Relaxed structures: Cmcm Fe3Al2Si4(001) on Fm-3m Cu(100)

4 cells of Fe3Al2Si4(001) on 14 of Cu(100), with [310] along [01-2]; the film is strained by +3.7% and −1.9% in the plane and −0.2% along its normal. The learned potential PET-MAD placed the film on the substrate, for up to three pairs of terminations. DFT then relaxed up to 6 Å on each side of the interface, with the rest of the substrate held and the rest of the film rigid, and the same atoms of each slab alone.

The strained slab of Cmcm Fe3Al2Si4(001) alone (24 Al, 36 Fe and 48 Si atoms), relaxed in r2SCAN+rVV10:
108
Lattice="2.5239 7.5718 0 -10.0957 5.0479 0 0 0 28" pbc="T T F"
Si 0.606 5.65 6.741
Si -5.631 4.577 6.803
Si -1.206 9.036 6.793
Si -6.593 10.226 6.776
Al -1.74 6.571 7.445
Al 0.191 3.33 7.467
Al -3.62 9.728 7.476
Al -7.998 5.236 7.581
Fe -5.732 8.565 7.889
Fe -7.771 11.675 7.878
Fe -2.001 2.219 8.003
Fe -3.909 5.399 8.001
Si 0.069 1.192 8.859
Si -3.967 3.275 8.942
Si -1.816 4.373 8.86
Si -5.895 6.424 8.873
Si -3.747 7.541 8.898
Si -7.802 9.53 8.893
Si 0.428 7.703 8.978
Fe -6.109 4.176 9.131
Fe 0.218 5.481 9.093
Fe -8.004 7.314 9.066
Fe -1.683 8.613 9.098
Si -5.602 10.59 9.161
Fe -2.08 2.211 10.338
Fe -3.974 5.348 10.335
Fe -5.848 8.491 10.308
Fe -7.733 11.646 10.295
Al 0.169 3.324 10.392
Al -8.022 5.242 10.433
Al -1.719 6.478 10.399
Al -3.553 9.614 10.439
Si -5.782 4.366 11.411
Si 0.534 5.628 11.389
Si -7.672 7.533 11.373
Si -1.344 8.78 11.405
Si -3.35 3.597 11.672
Si -5.242 6.744 11.668
Si 1.08 8.012 11.658
Si -7.13 9.898 11.658
Al -1.093 2.746 12.632
Al -2.986 5.901 12.632
Al -4.879 9.056 12.632
Al -6.772 12.211 12.632
Fe -5.152 2.63 12.791
Fe 1.158 3.892 12.791
Fe -7.044 5.785 12.791
Fe -0.735 7.047 12.791
Fe -1.083 0.626 14.027
Si -7.254 3.672 14.024
Fe -2.976 3.781 14.027
Si -5.104 4.698 14.03
Si -0.944 4.934 14.024
Si 1.205 5.96 14.03
Si -9.147 6.827 14.024
Fe -4.869 6.936 14.027
Si -6.997 7.853 14.03
Si -2.837 8.089 14.024
Si -0.688 9.115 14.03
Fe -6.762 10.091 14.027
Fe -5.146 2.625 15.266
Fe 1.164 3.887 15.266
Fe -7.038 5.78 15.266
Fe -0.729 7.042 15.266
Al -1.091 2.744 15.421
Al -2.983 5.899 15.421
Al -4.876 9.054 15.421
Al -6.769 12.209 15.421
Si -3.328 3.598 16.377
Si -5.221 6.753 16.377
Si 1.089 8.015 16.377
Si -7.114 9.908 16.377
Si -5.777 4.362 16.635
Si 0.533 5.624 16.635
Si -7.67 7.517 16.635
Si -1.36 8.779 16.635
Al 0.189 3.324 17.616
Al -8.014 5.217 17.616
Al -1.704 6.479 17.616
Al -3.597 9.634 17.616
Fe -2.066 2.194 17.71
Fe -3.959 5.349 17.71
Fe -5.852 8.504 17.71
Fe -7.745 11.659 17.71
Fe -6.118 4.179 18.946
Fe 0.192 5.441 18.946
Fe -8.011 7.334 18.946
Fe -1.701 8.596 18.946
Si 0.05 1.171 19.075
Si -3.993 3.251 19.105
Si -1.843 4.325 19.075
Si -5.886 6.406 19.105
Si -3.736 7.48 19.075
Si 0.424 7.668 19.105
Si -7.779 9.561 19.105
Si -5.629 10.635 19.075
Fe -1.99 2.199 20.069
Fe -3.883 5.354 20.069
Fe -5.776 8.509 20.069
Fe -7.669 11.664 20.069
Al 0.183 3.342 20.518
Al -8.02 5.235 20.518
Al -1.71 6.497 20.518
Al -3.603 9.652 20.518
Si -5.61 4.519 21.202
Si 0.7 5.781 21.202
Si -7.503 7.674 21.202
Si -1.193 8.936 21.202
